Relaxed structures from a DFT study of an adlayer of NH2 on Si-terminated tetragonal WSi2(112)

They can include metastable forms and reference structures, such as a clean host or a free molecule. Learned potentials proposed many of the starting structures, and made any amorphous part.

A slab (H42N21Si60W24), relaxed in rev-vdW-DF2 with the first 48 atoms held:
147
Lattice="12.8777 0 0 -3.2607 9.6582 0 0 0 25" pbc="T T F"
Si 3.079 3.092 6
Si 9.518 3.092 6
Si -0.154 6.311 6
Si 6.285 6.311 6
Si 3.051 9.531 6
Si 9.49 9.531 6
Si 5.51 2.3 6.67
Si 11.949 2.3 6.67
Si 2.276 5.519 6.67
Si 8.715 5.519 6.67
Si -0.957 8.739 6.67
Si 5.482 8.739 6.67
W 1.479 1.485 7.322
W 7.918 1.485 7.322
W 4.685 4.705 7.322
W 11.124 4.705 7.322
W 1.451 7.924 7.322
W 7.89 7.924 7.322
Si 3.887 0.671 7.973
Si 10.326 0.671 7.973
Si 0.654 3.89 7.973
Si 7.093 3.89 7.973
Si 3.86 7.109 7.973
Si 10.299 7.109 7.973
Si 3.085 3.098 8.643
Si 9.524 3.098 8.643
Si -0.148 6.317 8.643
Si 6.29 6.317 8.643
Si 3.057 9.537 8.643
Si 9.496 9.537 8.643
W 5.493 2.283 9.294
W 11.932 2.283 9.294
W 2.26 5.503 9.294
W 8.699 5.503 9.294
W -0.973 8.722 9.294
W 5.465 8.722 9.294
Si 1.462 1.468 9.946
Si 7.901 1.468 9.946
Si 4.668 4.688 9.946
Si 11.107 4.688 9.946
Si 1.435 7.907 9.946
Si 7.874 7.907 9.946
Si 3.893 0.676 10.616
Si 10.332 0.676 10.616
Si 0.66 3.896 10.616
Si 7.099 3.896 10.616
Si 3.866 7.115 10.616
Si 10.304 7.115 10.616
W 3.077 3.075 11.238
W -0.18 6.298 11.24
W 6.281 6.291 11.23
W 3.039 9.527 11.237
W 9.533 3.061 11.373
W 9.463 9.567 11.389
Si 5.401 8.721 11.875
Si 5.481 2.216 12.044
Si 2.259 5.525 11.971
Si 8.678 5.463 12.041
Si -0.972 8.676 12.066
Si 11.937 2.275 12.152
Si 11.146 4.691 12.421
Si 7.878 1.447 12.452
Si 1.562 1.549 12.51
Si 7.841 7.871 12.524
Si 4.647 4.705 12.611
Si 1.482 7.879 12.633
W 3.908 7.13 13.15
W 3.903 0.656 13.277
W 7.058 3.93 13.283
W 0.744 3.994 13.258
W 10.278 7.105 13.305
W 10.247 0.589 13.354
Si 3.142 3.067 13.724
Si -0.381 6.122 13.741
Si 6.34 6.341 13.704
Si 9.206 3.009 13.947
Si 9.435 9.341 13.913
Si 5.523 8.453 14.404
Si 2.732 9.006 14.447
H 7.203 1.517 14.51
N 0.76 7.241 14.454
H 1.273 1.497 14.727
H 10.919 4.589 14.7
H 0.441 8.163 14.731
N 0.406 1.026 15.039
Si 11.875 2.306 14.998
N 10.523 3.695 15.037
N 8.016 9.183 15.041
N 9.305 1.592 15.09
Si 5.049 1.743 15.131
H 7.665 8.218 15.135
N 6.672 0.913 15.185
N 5.839 3.356 15.199
H 5.108 4.069 15.241
N 3.602 6.075 15.183
H 1.315 6.808 15.188
H 8.533 1.003 15.345
Si 2.367 4.739 15.318
N 9.235 6.243 15.262
N 0.163 3.546 15.434
Si 7.815 5.088 15.448
H 4.539 5.768 15.48
N -0.445 9.398 15.511
Si -1.695 8.017 15.581
H 8.848 7.076 15.716
H 2.428 0.624 15.847
H 3.39 6.839 15.845
H 11.223 0.032 15.932
H 9.932 1.592 15.916
H -0.276 4.357 15.872
H 9.983 5.947 15.916
H 0.5 0.574 15.982
H 10.084 3.861 15.966
H 7.107 0.845 16.111
H 0.906 3.19 16.067
H 6.372 3.42 16.081
H 0.355 9.197 16.129
N 2.475 8.521 16.235
N 5.457 8.551 16.188
H 3.374 2.779 16.466
H 6.29 6.822 16.462
H 1.82 7.801 16.544
N 2.681 3.508 16.598
N 6.693 5.881 16.576
H -0.103 6.462 16.591
H 4.531 8.428 16.618
H 8.412 2.968 16.677
N 1.509 5.717 16.73
N -1.1 6.73 16.655
N 11.402 1.805 16.758
N 8.413 3.981 16.791
H 6.062 9.151 16.75
N 4.772 1.529 16.925
N -2.719 8.786 16.943
H 2.362 9.323 16.865
H 9.25 8.368 17.158
H 3.923 1.135 17.326
H 12.157 1.347 17.277
H 11.088 2.599 17.324
H 0.959 5.082 17.317
H 2.262 6.04 17.349
H 5.053 2.32 17.508
H 2.736 3.838 17.563
H 6.674 5.603 17.557
H -1.319 6.853 17.646
H 8.199 4.222 17.758
H -2.177 8.743 17.812

A slab (H42N21Si60W24), relaxed in rev-vdW-DF2 with the first 48 atoms held:
147
Lattice="12.8777 0 0 -3.2607 9.6582 0 0 0 25" pbc="T T F"
Si 3.079 3.092 6
Si 9.518 3.092 6
Si -0.154 6.311 6
Si 6.285 6.311 6
Si 3.051 9.531 6
Si 9.49 9.531 6
Si 5.51 2.3 6.67
Si 11.949 2.3 6.67
Si 2.276 5.519 6.67
Si 8.715 5.519 6.67
Si -0.957 8.739 6.67
Si 5.482 8.739 6.67
W 1.479 1.485 7.322
W 7.918 1.485 7.322
W 4.685 4.705 7.322
W 11.124 4.705 7.322
W 1.451 7.924 7.322
W 7.89 7.924 7.322
Si 3.887 0.671 7.973
Si 10.326 0.671 7.973
Si 0.654 3.89 7.973
Si 7.093 3.89 7.973
Si 3.86 7.109 7.973
Si 10.299 7.109 7.973
Si 3.085 3.098 8.643
Si 9.524 3.098 8.643
Si -0.148 6.317 8.643
Si 6.29 6.317 8.643
Si 3.057 9.537 8.643
Si 9.496 9.537 8.643
W 5.493 2.283 9.294
W 11.932 2.283 9.294
W 2.26 5.503 9.294
W 8.699 5.503 9.294
W -0.973 8.722 9.294
W 5.465 8.722 9.294
Si 1.462 1.468 9.946
Si 7.901 1.468 9.946
Si 4.668 4.688 9.946
Si 11.107 4.688 9.946
Si 1.435 7.907 9.946
Si 7.874 7.907 9.946
Si 3.893 0.676 10.616
Si 10.332 0.676 10.616
Si 0.66 3.896 10.616
Si 7.099 3.896 10.616
Si 3.866 7.115 10.616
Si 10.304 7.115 10.616
W 3.096 3.071 11.241
W 6.267 6.285 11.214
W 3.015 9.528 11.249
W 9.522 3.073 11.256
W -0.165 6.308 11.262
W 9.462 9.54 11.329
Si 5.388 8.748 11.882
Si 2.303 5.443 11.989
Si 11.868 2.271 12.141
Si 8.735 5.395 12.096
Si -1.033 8.724 12.05
Si 5.437 2.231 12.155
Si 7.924 1.546 12.46
Si 1.544 1.563 12.509
Si 4.72 4.697 12.549
Si 11.208 4.709 12.513
Si 7.824 7.828 12.478
Si 1.419 7.945 12.536
W 3.866 7.142 13.101
W 0.785 3.908 13.237
W 10.207 0.619 13.276
W 7.122 3.897 13.318
W 10.292 7.099 13.275
W 3.816 0.676 13.355
Si 6.268 6.315 13.69
Si -0.195 6.379 13.745
Si 9.271 9.268 13.878
Si 5.452 8.507 14.421
Si 2.542 8.81 14.43
H 7.403 0.906 14.476
Si 8.965 2.5 14.546
H 10.559 4.329 14.532
H 0.978 1.434 14.617
Si 2.731 2.753 14.731
Si 1.664 5.503 14.848
N 0.159 0.927 14.976
N 3.297 6.188 14.973
N 7.873 9.076 15.047
N 6.684 0.57 15.143
Si 5.222 1.615 15.12
Si 11.562 2.149 15.1
H 7.498 8.117 15.098
N 6.142 3.143 15.161
N -0.107 3.47 15.23
N 10.301 3.554 15.174
H 3.904 5.364 15.175
N 9.233 6.356 15.206
N -0.363 9.326 15.265
Si -1.555 7.988 15.445
H 5.523 3.894 15.492
Si 7.831 5.21 15.48
H -0.578 4.278 15.643
H 8.911 7.233 15.628
H 0.497 8.965 15.696
H 9.997 6.045 15.835
H 3.342 6.834 15.776
H 0.379 0.41 15.874
H 2.638 0.459 15.885
H 6.863 2.907 15.878
H 0.641 3.164 15.871
N 3.768 3.83 15.874
H 7.782 9.588 15.944
H 7.157 0.439 16.039
H 10.029 3.974 16.096
H 5.68 6.226 16.18
N 2.202 8.273 16.156
N 5.353 8.607 16.22
N 8.487 2.016 16.26
H 1.466 7.585 16.326
H 3.062 4.329 16.434
H 8.762 1.042 16.454
N 2.075 2.111 16.457
N 6.586 5.936 16.543
H -0.205 6.211 16.5
H 4.235 3.22 16.555
N 1.444 5.316 16.637
N -1.086 6.719 16.602
H 4.478 8.227 16.602
H 1.252 1.582 16.733
H 6.124 8.164 16.727
N 11.325 1.622 16.807
N -2.537 8.822 16.846
H 2.028 9.091 16.765
N 4.915 1.325 16.88
H 8.981 2.599 16.931
N 8.694 4.612 17.082
H 0.831 4.675 17.133
H 2.315 2.729 17.232
H 9.534 8.303 17.204
H 12.122 1.238 17.314
H 3.973 1.421 17.258
H 1.905 5.956 17.282
H 10.735 2.152 17.441
H 5.632 1.652 17.531
H 6.471 5.528 17.472
H 8.855 5.462 17.636
H -1.24 6.91 17.593
H -1.901 8.944 17.641
H 8.073 4.03 17.654

A slab (H42N21Si60W24), relaxed in rev-vdW-DF2 with the first 48 atoms held:
147
Lattice="12.8777 0 0 -3.2607 9.6582 0 0 0 25" pbc="T T F"
Si 3.079 3.092 6
Si 9.518 3.092 6
Si -0.154 6.311 6
Si 6.285 6.311 6
Si 3.051 9.531 6
Si 9.49 9.531 6
Si 5.51 2.3 6.67
Si 11.949 2.3 6.67
Si 2.276 5.519 6.67
Si 8.715 5.519 6.67
Si -0.957 8.739 6.67
Si 5.482 8.739 6.67
W 1.479 1.485 7.322
W 7.918 1.485 7.322
W 4.685 4.705 7.322
W 11.124 4.705 7.322
W 1.451 7.924 7.322
W 7.89 7.924 7.322
Si 3.887 0.671 7.973
Si 10.326 0.671 7.973
Si 0.654 3.89 7.973
Si 7.093 3.89 7.973
Si 3.86 7.109 7.973
Si 10.299 7.109 7.973
Si 3.085 3.098 8.643
Si 9.524 3.098 8.643
Si -0.148 6.317 8.643
Si 6.29 6.317 8.643
Si 3.057 9.537 8.643
Si 9.496 9.537 8.643
W 5.493 2.283 9.294
W 11.932 2.283 9.294
W 2.26 5.503 9.294
W 8.699 5.503 9.294
W -0.973 8.722 9.294
W 5.465 8.722 9.294
Si 1.462 1.468 9.946
Si 7.901 1.468 9.946
Si 4.668 4.688 9.946
Si 11.107 4.688 9.946
Si 1.435 7.907 9.946
Si 7.874 7.907 9.946
Si 3.893 0.676 10.616
Si 10.332 0.676 10.616
Si 0.66 3.896 10.616
Si 7.099 3.896 10.616
Si 3.866 7.115 10.616
Si 10.304 7.115 10.616
W 3.099 3.07 11.24
W 6.267 6.286 11.213
W 9.521 3.072 11.253
W -0.166 6.31 11.261
W 3.014 9.529 11.251
W 9.461 9.54 11.329
Si 5.387 8.749 11.881
Si 2.304 5.443 11.988
Si 11.866 2.271 12.147
Si 8.734 5.39 12.1
Si -1.035 8.725 12.053
Si 5.44 2.229 12.164
Si 7.928 1.544 12.467
Si 1.543 1.566 12.509
Si 4.721 4.701 12.541
Si 11.21 4.709 12.509
Si 7.821 7.828 12.481
Si 1.415 7.944 12.53
W 3.861 7.143 13.101
W 0.789 3.91 13.23
W 10.207 0.619 13.284
W 7.13 3.888 13.33
W 10.29 7.093 13.275
W 3.814 0.68 13.367
Si 6.27 6.298 13.689
Si -0.199 6.382 13.743
Si 9.281 9.267 13.873
Si 5.466 8.484 14.41
Si 2.526 8.812 14.422
H 7.413 0.891 14.502
H 10.533 4.314 14.505
H 1.004 1.408 14.631
Si 8.951 2.479 14.593
Si 2.715 2.754 14.75
Si 1.652 5.504 14.85
N 0.17 0.922 14.977
N 3.282 6.197 14.975
N 7.88 9.079 15.04
Si 5.222 1.602 15.14
Si 11.575 2.147 15.104
N 6.065 3.182 15.139
H 7.509 8.119 15.101
N 6.684 0.56 15.162
N -0.107 3.481 15.207
N 10.301 3.55 15.17
H 3.893 5.384 15.189
N 9.235 6.35 15.201
H 5.317 3.887 15.282
N -0.383 9.33 15.27
Si -1.567 7.981 15.45
Si 7.86 5.175 15.517
H -0.591 4.282 15.618
H 8.888 7.219 15.62
H 0.473 8.973 15.71
H 3.315 6.847 15.775
H 0.36 0.396 15.878
H 2.606 0.46 15.892
H 0.624 3.186 15.868
N 3.742 3.838 15.898
H 9.969 6.043 15.867
H 7.828 9.574 15.941
H 7.163 0.321 16.032
H 6.612 3.231 16.009
H 10.128 3.988 16.095
H 5.773 6.338 16.143
N 2.185 8.273 16.153
N 5.352 8.582 16.218
N 8.645 1.919 16.321
H 1.442 7.59 16.315
H 8.82 0.907 16.416
H 3.034 4.349 16.448
N 2.058 2.103 16.476
H -0.202 6.211 16.497
H 4.211 3.239 16.586
N 1.437 5.306 16.639
N 6.63 5.979 16.556
N -1.075 6.727 16.602
H 4.491 8.17 16.601
H 1.181 1.654 16.73
H 7.722 2.077 16.727
H 6.135 8.178 16.739
N 11.387 1.751 16.833
N -2.574 8.792 16.845
H 2.009 9.085 16.768
N 4.889 1.327 16.895
N 8.607 4.525 17.056
H 0.791 4.694 17.131
H 3.928 1.409 17.233
H 2.282 2.749 17.233
H 9.588 8.18 17.249
H 11.942 1.037 17.303
H 10.475 1.887 17.267
H 8.765 3.534 17.252
H 1.864 5.973 17.28
H 6.391 5.442 17.392
H 5.56 1.647 17.597
H -1.257 6.888 17.593
H -1.919 8.994 17.608
H 8.349 5.038 17.899

A slab (H42N21Si60W24), relaxed in rev-vdW-DF2 with the first 48 atoms held:
147
Lattice="12.8777 0 0 -3.2607 9.6582 0 0 0 25" pbc="T T F"
Si 3.079 3.092 6
Si 9.518 3.092 6
Si -0.154 6.311 6
Si 6.285 6.311 6
Si 3.051 9.531 6
Si 9.49 9.531 6
Si 5.51 2.3 6.67
Si 11.949 2.3 6.67
Si 2.276 5.519 6.67
Si 8.715 5.519 6.67
Si -0.957 8.739 6.67
Si 5.482 8.739 6.67
W 1.479 1.485 7.322
W 7.918 1.485 7.322
W 4.685 4.705 7.322
W 11.124 4.705 7.322
W 1.451 7.924 7.322
W 7.89 7.924 7.322
Si 3.887 0.671 7.973
Si 10.326 0.671 7.973
Si 0.654 3.89 7.973
Si 7.093 3.89 7.973
Si 3.86 7.109 7.973
Si 10.299 7.109 7.973
Si 3.085 3.098 8.643
Si 9.524 3.098 8.643
Si -0.148 6.317 8.643
Si 6.29 6.317 8.643
Si 3.057 9.537 8.643
Si 9.496 9.537 8.643
W 5.493 2.283 9.294
W 11.932 2.283 9.294
W 2.26 5.503 9.294
W 8.699 5.503 9.294
W -0.973 8.722 9.294
W 5.465 8.722 9.294
Si 1.462 1.468 9.946
Si 7.901 1.468 9.946
Si 4.668 4.688 9.946
Si 11.107 4.688 9.946
Si 1.435 7.907 9.946
Si 7.874 7.907 9.946
Si 3.893 0.676 10.616
Si 10.332 0.676 10.616
Si 0.66 3.896 10.616
Si 7.099 3.896 10.616
Si 3.866 7.115 10.616
Si 10.304 7.115 10.616
W 3.093 3.074 11.242
W 6.258 6.28 11.197
W 9.528 3.072 11.26
W -0.162 6.308 11.264
W 3.017 9.523 11.254
W 9.457 9.542 11.338
Si 5.413 8.733 11.853
Si 2.304 5.449 11.99
Si 5.436 2.226 12.124
Si 11.881 2.282 12.12
Si 8.728 5.409 12.054
Si -1.035 8.722 12.05
Si 7.926 1.526 12.453
Si 1.545 1.564 12.505
Si 4.716 4.701 12.531
Si 11.208 4.707 12.508
Si 1.419 7.943 12.534
Si 7.775 7.769 12.562
W 3.882 7.153 13.117
W 0.792 3.912 13.246
W 10.215 0.65 13.282
W 7.141 3.877 13.252
W 10.299 7.088 13.278
W 3.822 0.677 13.361
Si -0.202 6.376 13.744
Si 6.179 6.269 13.806
Si 9.31 9.276 13.857
Si 5.46 8.587 14.363
Si 2.557 8.847 14.408
H 7.437 0.97 14.528
Si 8.979 2.55 14.524
H 1.019 1.432 14.625
H 10.595 4.433 14.566
Si 2.728 2.76 14.739
Si 1.642 5.524 14.856
N 0.187 0.937 14.965
N 3.267 6.224 14.98
N 7.923 9.107 15.029
Si 5.226 1.615 15.116
Si 11.577 2.148 15.063
N 6.047 3.197 15.062
H 5.257 3.86 15.129
H 7.516 8.167 15.075
N 6.703 0.604 15.162
N -0.098 3.463 15.248
N 10.311 3.636 15.17
H 3.871 5.409 15.191
N 9.228 6.327 15.214
Si 7.899 5.098 15.301
N -0.358 9.308 15.269
Si -1.565 7.979 15.447
H 8.84 7.192 15.606
H -0.557 4.276 15.663
H 0.507 8.937 15.68
N 6.339 5.975 15.773
H 3.318 6.877 15.777
H 0.381 0.424 15.872
H 2.657 0.435 15.899
H 0.65 3.144 15.885
N 3.747 3.861 15.908
H 9.959 6.054 15.901
H 7.907 9.621 15.935
H 6.546 3.322 15.96
H 7.144 0.378 16.05
H 10.197 3.967 16.132
H 5.667 5.331 16.218
N 2.231 8.315 16.159
N 5.45 8.522 16.187
N 8.665 2.035 16.27
H 6.236 6.891 16.255
H 1.507 7.614 16.328
H 8.809 1.032 16.358
N 2.081 2.116 16.48
H 3.027 4.356 16.457
H -0.22 6.211 16.507
H 4.227 3.258 16.584
N -1.115 6.695 16.609
H 7.771 2.26 16.704
N 1.436 5.332 16.651
H 4.587 8.265 16.677
H 1.305 1.519 16.759
N 11.297 1.604 16.773
N -2.532 8.824 16.838
H 6.088 9.042 16.791
H 2.029 9.131 16.762
N 4.915 1.363 16.883
N 8.029 4.507 16.996
H 0.816 4.699 17.15
H 3.954 1.453 17.221
H 10.479 1.994 17.242
H 9.508 8.344 17.177
H 2.293 2.738 17.26
H 8.715 3.842 17.348
H 1.878 5.989 17.293
H 12.114 1.557 17.384
H 5.583 1.739 17.559
H -1.25 6.911 17.599
H -1.913 8.918 17.65
H 7.771 5.202 17.696
